Relaxed structures from a DFT study of interstitial Na in Al7BN8 (Cm)

They can include metastable forms and reference structures, such as a clean host or a free molecule. Learned potentials proposed many of the starting structures, and made any amorphous part.

A periodic cell (Al105B15N120Na, charge -1), relaxed in r2SCAN:
241
Lattice="9.7746 -9.1373 5.2844 -9.7746 -9.1373 -5.2844 4.8652 -9.1373 -10.5552" pbc="T T T"
Al 0.04 -22.854 -13.133
Al 0.013 -19.804 -13.112
N -1.869 -16.89 -13.084
Al 0.047 -16.782 -13.131
Al -4.851 -16.73 -13.143
Al 0.045 -13.73 -13.135
N -1.899 -19.652 -13.038
N 0.814 -21.334 -12.283
B -2.45 -18.276 -12.285
N 0.638 -18.29 -12.263
Al -2.414 -15.271 -12.255
N 0.81 -15.252 -12.287
N -4.255 -15.234 -12.273
N 2.976 -21.314 -10.67
N -1.921 -18.232 -10.666
N 2.979 -15.238 -10.671
N -1.928 -12.213 -10.661
N 3.086 -24.373 -10.557
Al -4.918 -15.228 -10.561
Al -0.031 -12.2 -10.564
Al 0.141 -21.284 -10.513
Al 4.872 -21.316 -10.55
Al -0.021 -18.273 -10.544
N 3.141 -18.265 -10.533
N -1.768 -15.232 -10.531
Al 0.107 -15.239 -10.534
Al 4.883 -15.24 -10.538
N 3.114 -12.19 -10.538
Al 2.483 -22.873 -9.651
Al 2.47 -13.68 -9.654
Al 2.46 -10.702 -9.651
N 5.466 -25.911 -9.636
N 5.468 -22.827 -9.638
Al 2.51 -19.753 -9.634
N 5.509 -19.818 -9.632
N 0.652 -19.741 -9.616
N 0.611 -16.775 -9.629
Al 2.489 -16.783 -9.636
N -4.292 -16.718 -9.645
Al -2.412 -16.709 -9.637
N 5.542 -16.739 -9.623
N -4.294 -13.735 -9.637
Al -2.411 -13.747 -9.64
N 0.595 -13.691 -9.644
N 5.47 -13.733 -9.616
N 0.577 -10.695 -9.645
N 5.476 -10.634 -9.641
N 8.292 -17.593 -8.335
Al 4.931 -22.867 -7.858
Al 0.067 -19.798 -7.856
Al 4.958 -19.794 -7.856
Al 9.795 -19.848 -7.862
Al 0.067 -16.738 -7.854
Al -4.824 -13.698 -7.861
Al 0.058 -13.719 -7.866
Al -4.822 -10.672 -7.865
Al 0.046 -10.643 -7.866
Al 4.896 -10.606 -7.877
N 3.02 -22.972 -7.807
N 7.904 -22.809 -7.799
N 7.893 -20.181 -7.771
N 3.051 -19.668 -7.786
N 3.064 -16.86 -7.793
Al 4.983 -16.732 -7.839
N -1.851 -16.621 -7.795
N -1.859 -13.828 -7.804
N 7.914 -13.694 -7.8
N 2.981 -13.556 -7.81
Al 4.881 -13.609 -7.847
N -6.738 -10.792 -7.802
N 2.977 -10.758 -7.818
N -1.87 -10.53 -7.809
N 3.008 -7.48 -7.814
Na 7.819 -15.882 -7.329
N 10.302 -15.345 -7.05
N 5.674 -21.352 -7.012
B 7.332 -21.412 -7.019
N 10.416 -21.357 -6.993
N 0.648 -21.32 -7.001
Al 2.49 -21.324 -6.983
Al 7.414 -18.545 -7.046
N 10.675 -18.39 -6.981
N 0.838 -18.266 -7.013
B 2.463 -18.272 -6.99
N 5.582 -18.268 -7
N -4.067 -15.224 -7.027
B -2.427 -15.22 -7.005
N 0.658 -15.224 -7.002
Al 2.496 -15.215 -6.98
B -7.324 -12.197 -6.989
N -4.24 -12.183 -6.996
Al -2.399 -12.181 -6.986
N 0.778 -12.177 -7.02
B 2.406 -12.174 -7.003
N 5.43 -12.079 -7.007
N -4.087 -9.138 -7.016
B -2.455 -9.126 -7.002
N 0.622 -9.128 -6.999
Al 2.46 -9.121 -6.995
N 5.677 -9.106 -7.016
N 5.629 -15.109 -6.949
Al 7.284 -12.171 -6.834
B 6.955 -14.246 -6.45
N 2.986 -18.272 -5.396
N 12.758 -18.296 -5.387
N -1.875 -15.202 -5.424
N -6.804 -12.201 -5.401
N 2.924 -12.174 -5.418
N -1.934 -9.139 -5.401
N 2.956 -6.086 -5.414
N 3.127 -21.329 -5.253
Al 5.004 -21.328 -5.259
Al 0.146 -18.288 -5.261
Al 4.888 -18.262 -5.284
N 8.001 -18.271 -5.303
Al 9.887 -18.283 -5.269
Al 0.013 -15.216 -5.284
Al 9.742 -15.226 -5.258
Al -4.905 -12.192 -5.277
N -1.773 -12.178 -5.257
Al 0.103 -12.179 -5.258
Al 4.826 -12.157 -5.279
N -6.653 -9.155 -5.25
Al -9.768 -9.142 -5.287
Al -4.776 -9.148 -5.253
Al -0.036 -9.131 -5.283
N 3.111 -9.132 -5.276
Al 4.992 -9.127 -5.263
Al 0.109 -6.084 -5.272
N 3.077 -15.224 -5.236
Al 4.939 -15.177 -5.195
N 7.865 -15.177 -5.239
N 8.092 -12.028 -5.169
N 0.627 -19.833 -4.359
Al 2.503 -19.835 -4.366
N 5.491 -19.769 -4.364
Al 7.376 -19.773 -4.37
Al -2.302 -16.773 -4.421
N 5.471 -16.758 -4.359
Al 7.355 -16.769 -4.363
N 0.598 -16.729 -4.359
Al 2.477 -16.724 -4.356
N 10.368 -16.74 -4.361
Al 12.246 -16.731 -4.372
N -4.278 -13.689 -4.361
Al -2.396 -13.676 -4.371
N 10.393 -13.725 -4.37
Al 7.268 -13.548 -4.449
Al -2.417 -10.693 -4.362
N 5.487 -10.665 -4.361
N 0.58 -10.627 -4.371
Al 2.458 -10.628 -4.402
Al -7.289 -7.657 -4.367
N -4.284 -7.601 -4.355
Al -2.404 -7.579 -4.375
N 0.594 -7.633 -4.372
Al 2.476 -7.64 -4.386
N 0.604 -4.547 -4.356
Al 2.484 -4.542 -4.362
N 0.593 -13.719 -4.348
Al 2.478 -13.723 -4.345
N 5.356 -13.626 -4.276
N -4.3 -10.696 -4.345
Al -7.284 -10.645 -4.333
Al 7.37 -10.62 -4.323
Al 0.057 -16.765 -2.579
Al 9.814 -16.758 -2.585
Al 4.942 -16.737 -2.572
Al 0.048 -13.703 -2.571
Al 9.796 -13.675 -2.604
Al 0.051 -10.679 -2.592
Al 4.941 -10.655 -2.59
N 3.02 -10.58 -2.592
N 3.034 -7.738 -2.561
Al 0.069 -7.609 -2.589
Al 4.951 -7.629 -2.584
Al 0.074 -4.596 -2.575
N -1.851 -16.87 -2.549
N 7.896 -16.882 -2.518
N 3.027 -16.637 -2.517
N 2.994 -13.849 -2.487
Al 4.908 -13.704 -2.52
N -1.877 -13.597 -2.517
N 7.88 -13.528 -2.524
N -1.859 -10.793 -2.525
N 7.925 -10.756 -2.493
N -1.85 -7.497 -2.528
N -1.842 -4.714 -2.523
N 3.035 -4.456 -2.51
N 0.803 -9.151 -1.768
B 2.458 -9.202 -1.786
N 0.656 -18.278 -1.722
Al 2.497 -18.283 -1.696
Al -2.443 -15.257 -1.726
N 0.804 -15.237 -1.735
B 2.434 -15.227 -1.71
N 5.525 -15.229 -1.702
Al 7.366 -15.197 -1.727
N 10.562 -15.216 -1.75
B 12.198 -15.217 -1.731
B -2.441 -12.184 -1.716
N 0.64 -12.184 -1.718
Al 2.481 -12.188 -1.703
N 5.692 -12.168 -1.715
B 7.332 -12.186 -1.718
Al -2.385 -9.145 -1.701
N 5.539 -9.146 -1.732
Al 7.376 -9.132 -1.69
B -2.426 -6.109 -1.722
N 0.666 -6.106 -1.705
Al 2.509 -6.111 -1.697
Al -2.386 -3.071 -1.71
N 0.824 -3.059 -1.732
N 2.981 -9.238 -0.327
N 2.971 -15.246 -0.117
N 7.866 -12.186 -0.099
Al 0.105 -15.233 0.012
Al 4.871 -15.242 0.012
N 8.007 -15.228 0.01
N 3.131 -12.206 0.021
Al 5.01 -12.193 0.031
Al 9.763 -12.187 0.003
Al 4.874 -9.154 -0.007
N 8.056 -9.159 0.017
Al 0.147 -9.144 0.01
Al 5.04 -6.107 0.021
Al 0.129 -3.049 0.026
N 3.147 -6.144 0.057
Al 2.55 -7.779 0.743
N 5.636 -7.654 0.803
Al 2.489 -13.698 0.916
N 5.496 -13.745 0.927
Al 7.378 -13.743 0.915
Al 2.539 -10.691 0.918
N 5.497 -10.647 0.926
Al 7.384 -10.63 0.917
Al 2.489 -4.612 0.936
Al 5.163 -7.848 2.556
Al 9.866 -10.663 2.702
N 7.958 -10.565 2.764
B 7.372 -9.24 3.595

A periodic cell (Al105B15N120Na, atomic moments summing to 0.6 μB), relaxed in r2SCAN:
241
Lattice="9.7746 -9.1373 5.2844 -9.7746 -9.1373 -5.2844 4.8652 -9.1373 -10.5552" pbc="T T T"
Al 0.036 -16.773 -13.155
Al 0.06 -13.703 -13.151
Al 0.043 -22.859 -13.143
Al 0.028 -19.797 -13.135
N -1.901 -19.691 -13.08
N -1.878 -16.887 -13.086
Al -4.834 -16.742 -13.134
N 0.792 -21.328 -12.301
B -2.456 -18.277 -12.277
N 0.624 -18.28 -12.284
N -4.234 -15.236 -12.269
Al -2.392 -15.233 -12.263
N 0.786 -15.246 -12.329
N 2.966 -15.335 -10.896
N 2.96 -21.334 -10.686
N -1.911 -18.269 -10.681
N -1.898 -12.193 -10.677
Al 0.089 -21.327 -10.552
Al 4.86 -21.33 -10.554
Al -0.009 -18.272 -10.559
Al -4.895 -15.221 -10.553
Al 0.129 -15.241 -10.551
Al 4.858 -9.143 -10.557
N 3.115 -24.374 -10.536
N 3.119 -18.301 -10.548
N -1.744 -15.223 -10.536
Al 0.004 -12.197 -10.549
N 3.132 -12.236 -10.491
Al 2.537 -13.881 -9.822
N 5.627 -13.75 -9.768
N 5.469 -25.921 -9.632
Al 2.474 -22.88 -9.649
N 5.48 -22.826 -9.634
N 0.587 -19.784 -9.647
Al 2.473 -19.788 -9.649
N 5.486 -19.837 -9.636
N 0.629 -16.776 -9.642
Al 2.526 -16.787 -9.649
N -4.256 -16.707 -9.631
Al -2.384 -16.712 -9.644
N 5.486 -16.744 -9.64
N -4.265 -13.728 -9.635
Al -2.386 -13.735 -9.642
N 0.663 -13.695 -9.628
N 0.593 -10.689 -9.622
Al 2.47 -10.706 -9.625
N 5.464 -10.643 -9.628
N 3.423 -14.571 -8.358
Al 5.164 -13.959 -8.02
Al 4.948 -22.867 -7.855
Al 0.051 -19.825 -7.867
Al 4.941 -19.822 -7.859
Al 9.838 -19.826 -7.852
Al 0.076 -16.75 -7.869
Al 4.917 -16.81 -7.873
Al -4.813 -13.692 -7.862
Al 0.106 -13.691 -7.851
Al -4.821 -10.673 -7.873
Al -0.002 -10.565 -7.865
N 3.028 -22.982 -7.803
N 7.917 -22.726 -7.803
N 7.922 -19.944 -7.799
N 3.023 -19.766 -7.806
N 3.015 -17.145 -7.783
N 7.95 -16.663 -7.796
N -1.833 -16.621 -7.798
N -1.809 -13.807 -7.799
N 7.904 -13.833 -7.827
N -6.736 -10.786 -7.811
Al 4.938 -10.672 -7.845
N -1.889 -10.515 -7.814
N 3.023 -7.447 -7.788
N 2.998 -10.65 -7.741
Na 2.995 -12.884 -7.321
Al 2.534 -15.512 -7.063
N 5.408 -12.307 -7.062
Al 2.48 -21.362 -6.976
N 0.641 -21.329 -6.996
N 5.709 -21.342 -7.01
B 7.338 -21.337 -7
N 10.43 -21.336 -6.982
B 2.452 -18.378 -7.032
N 0.793 -18.309 -7.024
N 5.54 -18.315 -6.999
Al 7.377 -18.302 -6.985
N 10.59 -18.29 -7.01
N 5.8 -15.353 -6.989
B 7.362 -15.334 -6.969
N -4.039 -15.22 -7.023
B -2.416 -15.229 -6.997
N 0.703 -15.222 -7.011
N 10.418 -15.233 -6.998
B -7.308 -12.174 -7.012
N -4.22 -12.179 -7.01
Al -2.386 -12.17 -6.988
Al 7.313 -12.218 -7.007
N -4.092 -9.134 -7.026
B -2.466 -9.13 -7.008
N 0.601 -9.064 -6.996
N 5.693 -9.148 -7.003
N 0.776 -12.048 -6.944
Al 2.446 -9.025 -6.914
B 2.107 -11.286 -6.511
N 2.972 -18.302 -5.378
N 12.735 -18.294 -5.382
N -1.893 -15.226 -5.406
N 7.879 -15.249 -5.389
N -6.757 -12.157 -5.43
N -1.941 -9.135 -5.422
N 2.98 -6.061 -5.394
N 3.13 -21.327 -5.254
Al 5.005 -21.329 -5.259
Al 0.132 -18.286 -5.267
Al 4.867 -18.292 -5.286
N 8.014 -18.284 -5.257
Al 9.892 -18.277 -5.256
Al 0.009 -15.223 -5.295
N 3.124 -15.203 -5.322
Al 5.013 -15.237 -5.279
Al 9.768 -15.234 -5.277
Al -4.871 -12.17 -5.294
Al 4.865 -12.167 -5.271
N 7.974 -12.19 -5.283
N 2.943 -12.055 -5.284
N -6.656 -9.136 -5.266
Al -4.781 -9.136 -5.269
Al -0.044 -9.105 -5.275
Al 0.114 -6.08 -5.268
N -1.796 -12.175 -5.245
Al 0.056 -12.143 -5.194
Al 5.011 -9.109 -5.24
N 3.15 -9.047 -5.208
N 0.605 -19.829 -4.36
Al 2.487 -19.84 -4.363
N 5.494 -19.784 -4.364
Al 7.366 -19.774 -4.378
Al -2.372 -16.79 -4.371
N 5.476 -16.785 -4.365
Al 7.361 -16.795 -4.37
N 0.616 -16.724 -4.373
Al 2.501 -16.718 -4.38
N 10.378 -16.73 -4.356
Al 12.257 -16.725 -4.351
N -4.282 -13.683 -4.369
Al -2.404 -13.679 -4.365
N 0.594 -13.714 -4.368
Al 2.47 -13.715 -4.374
N 5.471 -13.682 -4.374
Al 7.361 -13.684 -4.38
N 10.365 -13.729 -4.359
N -4.291 -10.675 -4.357
Al -2.415 -10.678 -4.357
N 5.498 -10.675 -4.372
Al 7.376 -10.689 -4.375
Al -7.284 -10.631 -4.378
Al -7.289 -7.646 -4.376
N -4.299 -7.587 -4.381
Al -2.42 -7.584 -4.408
N 0.61 -7.62 -4.366
N 0.608 -4.538 -4.367
Al 2.486 -4.529 -4.358
N 0.545 -10.587 -4.311
Al 2.437 -10.509 -4.309
Al 2.488 -7.585 -4.337
Al 0.077 -16.766 -2.589
Al 4.945 -16.736 -2.587
Al 9.806 -16.715 -2.589
Al 0.064 -13.694 -2.578
Al 4.94 -13.713 -2.589
Al 9.82 -13.687 -2.583
Al 4.95 -10.636 -2.587
Al 0.06 -7.609 -2.594
Al 4.965 -7.615 -2.574
N -1.859 -7.537 -2.601
N -1.842 -4.693 -2.565
Al 0.074 -4.586 -2.59
N -1.839 -16.885 -2.522
N 7.891 -16.863 -2.532
N 3.028 -16.618 -2.532
N 3.022 -13.824 -2.536
N -1.85 -13.588 -2.529
N 7.904 -13.575 -2.538
N -1.87 -10.799 -2.514
N 7.911 -10.79 -2.531
Al 0.038 -10.66 -2.542
N 3.03 -10.495 -2.493
N 3.05 -7.722 -2.509
N 3.046 -4.442 -2.518
B -2.421 -6.159 -1.793
N 0.828 -3.042 -1.75
N 0.657 -18.277 -1.719
Al 2.496 -18.275 -1.712
Al -2.381 -15.235 -1.708
N 0.815 -15.229 -1.743
B 2.443 -15.226 -1.726
N 5.524 -15.222 -1.724
Al 7.363 -15.216 -1.717
N 10.581 -15.206 -1.738
B 12.225 -15.207 -1.727
B -2.441 -12.184 -1.72
N 0.653 -12.182 -1.717
Al 2.494 -12.167 -1.71
N 5.691 -12.177 -1.748
B 7.325 -12.175 -1.732
Al -2.399 -9.144 -1.716
N 0.822 -9.129 -1.729
B 2.46 -9.131 -1.7
N 5.551 -9.132 -1.717
Al 7.393 -9.139 -1.702
N 0.662 -6.105 -1.74
Al 2.498 -6.09 -1.699
Al -2.367 -3.065 -1.7
N 2.967 -15.228 -0.129
N 7.856 -12.18 -0.136
N 2.991 -9.138 -0.107
Al 0.126 -15.234 0.019
Al 4.866 -15.223 -0.008
N 8.01 -15.226 0.003
N 3.134 -12.185 0.015
Al 5.011 -12.18 0.014
Al 9.756 -12.184 0.002
Al 0.131 -9.151 0.02
Al 4.891 -9.139 0.003
N 8.029 -9.145 0.026
Al -0.007 -6.113 -0.016
N 3.181 -6.12 0.006
Al 5.044 -6.106 0.016
Al 0.162 -3.064 0.013
Al 2.596 -4.596 0.85
Al 2.496 -13.674 0.908
N 5.495 -13.728 0.907
Al 7.376 -13.733 0.895
Al 2.502 -10.697 0.913
N 5.504 -10.639 0.923
Al 7.385 -10.634 0.916
Al 2.507 -7.586 0.915
N 5.529 -7.648 0.919
Al 9.849 -10.653 2.7
Al 4.991 -7.618 2.695
N 7.933 -10.548 2.77
B 7.348 -9.156 3.568

A periodic cell (Al42B6N48Na, charge +1), relaxed in HSE06:
97
Lattice="9.7657 0 0.0055 4.8829 -9.1373 0.0027 -0.0177 0 -10.5579" pbc="T T T"
Al 5.008 -6.107 -10.544
N 12.905 -6.116 -10.55
N 8.019 -3.011 -10.501
Al 9.74 -0.017 -10.529
Al 2.608 -1.577 -9.859
Al 2.548 -4.607 -9.692
Al 7.385 -4.625 -9.722
N 10.458 -4.564 -9.692
N 5.363 -1.537 -9.699
Al 7.207 -1.501 -9.668
N 5.487 -7.647 -9.621
Al 7.361 -7.639 -9.642
N 10.334 -7.563 -9.618
Al 12.233 -7.572 -9.635
N 5.497 -4.543 -9.642
N 10.458 -1.502 -9.643
Na 8.901 -2.83 -8.431
N 8.17 -4.882 -8.086
N 2.997 -1.788 -8.031
Al 4.928 -7.574 -7.862
Al 10.013 -4.765 -7.896
Al 4.978 -4.596 -7.862
Al 4.872 -1.518 -7.895
Al 9.795 -7.62 -7.84
N 12.799 -7.516 -7.788
N 3.065 -4.843 -7.816
Al 1.131 -1.439 -7.837
N 7.887 -7.78 -7.722
N 7.485 -1.578 -7.739
N 10.301 -9.13 -6.982
Al 12.162 -9.076 -6.952
N 10.668 -6.186 -6.967
B 12.264 -6.168 -6.988
N 5.558 -6.083 -6.985
Al 7.399 -6.067 -7.002
Al 2.583 -3.274 -6.976
N 10.495 -3.095 -7.023
N 5.787 -8.998 -6.916
N 5.585 -3.028 -6.949
B 7.019 -2.592 -6.779
B 7.253 -8.678 -6.717
N 7.834 -9.037 -5.361
N 12.757 -6.081 -5.39
Al 9.723 -3.004 -5.352
N 7.775 -2.935 -5.441
Al 9.736 -9.089 -5.254
Al 4.879 -6.068 -5.271
Al 9.881 -6.077 -5.253
N 8.002 -6.041 -5.26
Al 4.941 -9.099 -5.224
N 12.848 -9.094 -5.244
N 3.098 -3.029 -5.243
Al 4.944 -3.026 -5.185
N 5.49 -4.574 -4.356
Al 2.457 -4.532 -4.374
Al 7.357 -4.544 -4.383
N 10.334 -4.502 -4.4
Al 2.448 -1.528 -4.383
N 10.337 -1.523 -4.392
N 5.47 -7.564 -4.334
N 10.368 -7.606 -4.34
Al 12.245 -7.606 -4.341
Al 7.344 -7.489 -4.311
N 5.454 -1.457 -4.347
Al 7.334 -1.418 -4.315
Al 4.931 -7.617 -2.558
Al 9.833 -7.581 -2.572
Al 4.962 -4.559 -2.585
Al 9.821 -4.572 -2.615
N 3.035 -4.447 -2.563
N 3.023 -1.631 -2.553
Al 4.939 -1.512 -2.568
Al 9.829 -1.493 -2.6
N 12.787 -7.742 -2.503
N 7.914 -7.465 -2.526
N 7.915 -4.668 -2.538
N 7.913 -1.365 -2.503
B 2.477 -3.079 -1.796
N 10.6 -3.037 -1.808
N 5.524 -9.134 -1.706
Al 7.363 -9.112 -1.729
N 10.589 -9.114 -1.737
B 12.212 -9.113 -1.714
N 5.705 -6.087 -1.74
B 7.338 -6.104 -1.733
N 10.424 -6.066 -1.726
Al 12.262 -6.083 -1.706
N 5.562 -3.036 -1.746
Al 7.399 -3.028 -1.696
N 3.015 -3.11 -0.273
N 7.858 -6.121 -0.214
N 12.723 -9.13 -0.1
Al 9.984 -3.037 -0.069
N 8.015 -9.106 -0.009
Al 9.875 -9.091 -0.005
Al 9.76 -6.061 -0.008
Al 4.896 -3.075 -0.049

A periodic cell (Al42B6N48Na, net moment 1 μB), relaxed in HSE06:
97
Lattice="9.7657 0 0.0055 4.8829 -9.1373 0.0027 -0.0177 0 -10.5579" pbc="T T T"
Al 4.879 -9.127 -10.54
Al 9.9 -9.131 -10.514
Al 5.046 -6.106 -10.538
N 12.949 -6.106 -10.524
N 8.024 -3.085 -10.474
Al 9.918 -3.051 -10.531
Al 4.916 -3.037 -10.533
N 3.14 -0.01 -10.536
Al 7.431 -4.729 -9.809
Al 2.596 -4.584 -9.686
N 10.528 -4.592 -9.747
N 5.529 -7.637 -9.622
Al 7.418 -7.639 -9.64
N 10.382 -7.581 -9.624
Al 12.267 -7.57 -9.608
N 5.554 -4.548 -9.61
Al 7.366 -1.555 -9.598
Al 2.482 -1.495 -9.647
N 5.489 -1.539 -9.594
N 10.357 -1.499 -9.617
N 8.332 -5.445 -8.354
Al 10.055 -4.789 -8.002
Al 9.775 -7.584 -7.868
N 7.878 -7.996 -7.777
Al 4.978 -7.611 -7.848
N 12.846 -7.455 -7.76
N 3.073 -4.68 -7.799
Al 4.987 -4.544 -7.832
N 2.97 -1.471 -7.786
Al 9.82 -1.544 -7.834
Al 4.872 -1.445 -7.838
N 7.888 -1.531 -7.72
Na 7.862 -3.795 -7.267
Al 7.417 -6.37 -7.054
N 10.381 -9.076 -6.988
N 10.715 -6.162 -6.972
N 5.597 -6.072 -6.996
B 12.281 -6.138 -6.953
N 10.303 -3.163 -7.036
Al 2.438 -3.093 -6.975
B 2.436 -0.09 -7.011
N 0.801 -0.037 -6.993
Al 12.225 -9.034 -6.895
N 5.676 -2.911 -6.925
B 7.009 -2.154 -6.504
N 12.792 -6.062 -5.369
N 2.969 -0.013 -5.39
Al 9.746 -9.109 -5.262
Al 4.915 -6.065 -5.271
Al 9.918 -6.071 -5.266
N 8.027 -6.044 -5.327
N 7.84 -2.9 -5.275
Al 5.017 -9.111 -5.234
N 12.92 -9.048 -5.183
N 3.075 -3.034 -5.244
Al 4.939 -2.994 -5.188
Al 9.761 -3.016 -5.247
N 5.527 -7.559 -4.357
Al 7.399 -7.567 -4.395
N 5.495 -4.552 -4.355
Al 7.371 -4.557 -4.365
N 10.375 -4.526 -4.352
N 10.387 -7.61 -4.347
Al 12.272 -7.585 -4.314
Al 2.493 -4.527 -4.342
Al 2.49 -1.535 -4.338
N 5.442 -1.451 -4.289
N 10.381 -1.525 -4.34
Al 7.333 -1.371 -4.283
Al 4.968 -7.616 -2.579
Al 9.856 -7.597 -2.571
N 7.937 -7.503 -2.58
Al 9.854 -4.575 -2.569
Al 4.974 -4.547 -2.566
Al 9.847 -1.493 -2.558
N 12.819 -7.729 -2.481
N 7.937 -4.678 -2.55
N 3.055 -4.424 -2.505
N 3.036 -1.656 -2.496
Al 4.947 -1.519 -2.519
N 7.927 -1.351 -2.454
N 5.721 -6.089 -1.758
B 7.364 -6.142 -1.786
N 5.558 -9.12 -1.701
Al 7.397 -9.126 -1.7
N 10.608 -9.122 -1.702
B 12.239 -9.13 -1.674
N 10.451 -6.088 -1.719
Al 12.288 -6.081 -1.676
B 2.481 -3.026 -1.716
N 5.576 -3.039 -1.693
Al 7.415 -3.037 -1.682
N 10.606 -3.029 -1.733
N 7.88 -6.18 -0.326
N 3.04 -3.022 -0.134
N 7.877 0 -0.078
Al 9.773 -6.093 0.001

A periodic cell (Al42B6N48Na, charge -1), relaxed in HSE06:
97
Lattice="9.7657 0 0.0055 4.8829 -9.1373 0.0027 -0.0177 0 -10.5579" pbc="T T T"
Al 9.715 -0.01 -10.551
Al 4.991 -6.105 -10.537
Al 9.761 -6.098 -10.521
N 12.864 -6.143 -10.494
Al 4.832 -3.053 -10.542
N 7.98 -3.067 -10.529
Al 9.86 -3.048 -10.504
N 3.134 -0.031 -10.512
Al 4.997 -0.028 -10.529
Al 12.275 -7.78 -9.806
N 5.596 -7.645 -9.741
Al 7.432 -7.643 -9.67
N 10.398 -7.61 -9.604
Al 2.451 -4.612 -9.605
N 5.447 -4.557 -9.628
Al 7.33 -4.555 -9.639
N 10.332 -4.597 -9.589
N 5.472 -1.563 -9.615
Al 7.361 -1.566 -9.635
Al 2.459 -1.504 -9.586
N 10.338 -1.493 -9.625
N 13.168 -8.472 -8.331
Al 5.123 -7.824 -7.987
Al 9.72 -1.479 -7.873
N 7.916 -7.734 -7.799
Al 9.826 -7.596 -7.82
N 2.998 -4.594 -7.779
Al 4.897 -4.598 -7.843
N 7.817 -4.52 -7.784
Al 9.726 -4.498 -7.821
N 7.822 -1.897 -7.782
Al 4.914 -1.541 -7.832
N 3.019 -1.399 -7.738
Na 12.662 -6.79 -7.293
N 10.43 -9.132 -6.989
N 5.399 -6.209 -7.032
Al 7.293 -6.145 -6.968
N 5.652 -3.094 -6.99
B 7.275 -3.139 -7.012
N 10.299 -2.957 -7.005
Al 7.37 -0.274 -7.045
N 0.904 -0.069 -6.973
B 2.468 -0.082 -6.95
N 10.5 -5.98 -6.929
Al 2.383 -3.053 -6.822
B 11.832 -5.128 -6.447
N 7.87 -9.112 -5.364
N 7.807 -3.069 -5.385
Al 5.001 -9.134 -5.263
Al 9.76 -9.123 -5.26
N 12.879 -9.124 -5.316
Al 9.704 -3.038 -5.271
Al 4.847 -6.087 -5.239
N 7.923 -6.096 -5.236
Al 9.793 -6.045 -5.189
N 12.733 -6.034 -5.236
Al 5.011 -3.023 -5.222
N 3.186 -2.905 -5.151
Al 12.229 -7.629 -4.36
Al 2.366 -4.424 -4.438
Al 7.375 -1.492 -4.385
N 5.47 -7.598 -4.343
Al 7.345 -7.585 -4.334
N 10.344 -7.609 -4.347
N 5.482 -4.588 -4.343
Al 7.353 -4.596 -4.328
N 10.227 -4.505 -4.256
Al 2.476 -1.494 -4.305
N 5.515 -1.465 -4.342
N 10.355 -1.538 -4.343
Al 4.93 -7.636 -2.569
Al 9.821 -7.604 -2.56
Al 4.898 -4.547 -2.58
Al 4.928 -1.534 -2.578
Al 9.822 -1.522 -2.567
N 7.904 -1.431 -2.567
N 12.777 -7.757 -2.534
N 7.9 -7.484 -2.492
N 7.873 -4.72 -2.472
Al 9.788 -4.578 -2.497
N 2.982 -4.401 -2.493
N 3.014 -1.635 -2.473
B 7.328 -0.057 -1.777
N 5.674 -6.085 -1.738
B 7.32 -6.08 -1.708
N 10.416 -6.102 -1.68
Al 12.256 -6.082 -1.705
B 2.432 -3.059 -1.693
Al 7.351 -3.052 -1.694
N 5.511 -3.044 -1.704
N 10.564 -3.04 -1.692
N 0.644 -0.009 -1.718
Al 2.481 0 -1.667
N 5.679 -0.01 -1.746
N 7.838 -0.105 -0.31
N 7.883 -6.085 -0.123
N 2.952 -3.06 -0.086
